Relaxed crystal structures

Ge2AsTe4 (C2/m), relaxed in r2SCAN+rVV10:
{"group": "C2/m", "cell": {"a": 15.562, "b": 3.984, "c": 7.045, "beta": 116.33}, "sites": [["Ge", "4i", 0.2548, 0, 0.2811], ["As", "2a", 0, 0, 0], ["Te", "4i", 0.1231, 0, 0.4567], ["Te", "4i", 0.3758, 0, 0.0424]]}

Sn2SbTe4 (C2/m), relaxed in r2SCAN+rVV10:
{"group": "C2/m", "cell": {"a": 16.612, "b": 4.211, "c": 7.433, "beta": 116.19}, "sites": [["Sn", "4i", 0.2562, 0, 0.2768], ["Sb", "2a", 0, 0, 0], ["Te", "4i", 0.122, 0, 0.4533], ["Te", "4i", 0.3763, 0, 0.044]]}

SbSi2Te4 (C2/m), relaxed in r2SCAN+rVV10:
{"group": "C2/m", "cell": {"a": 16.251, "b": 3.948, "c": 6.936, "beta": 114.87}, "sites": [["Si", "4i", 0.2508, 0, 0.273], ["Sb", "2a", 0, 0, 0], ["Te", "4i", 0.1376, 0, 0.4762], ["Te", "4i", 0.3636, 0, 0.0347]]}

BiGe2Te4 (C2/m), relaxed in r2SCAN+rVV10:
{"group": "C2/m", "cell": {"a": 16.273, "b": 4.121, "c": 7.131, "beta": 114.99}, "sites": [["Ge", "4i", 0.2537, 0, 0.2818], ["Bi", "2a", 0, 0, 0], ["Te", "4i", 0.1315, 0, 0.4743], ["Te", "4i", 0.3646, 0, 0.0357]]}

Sn2AsTe4 (C2/m), relaxed in r2SCAN+rVV10:
{"group": "C2/m", "cell": {"a": 16.093, "b": 4.133, "c": 7.329, "beta": 116.76}, "sites": [["Sn", "4i", 0.257, 0, 0.2754], ["As", "2a", 0, 0, 0], ["Te", "4i", 0.1168, 0, 0.4434], ["Te", "4i", 0.383, 0, 0.0457]]}

Pb2AsTe4 (C2/m), relaxed in r2SCAN+rVV10:
{"group": "C2/m", "cell": {"a": 15.976, "b": 4.215, "c": 7.574, "beta": 116.82}, "sites": [["Pb", "4i", 0.263, 0, 0.289], ["As", "2a", 0, 0, 0], ["Te", "4i", 0.1046, 0, 0.4284], ["Te", "4i", 0.3841, 0, 0.0413]]}
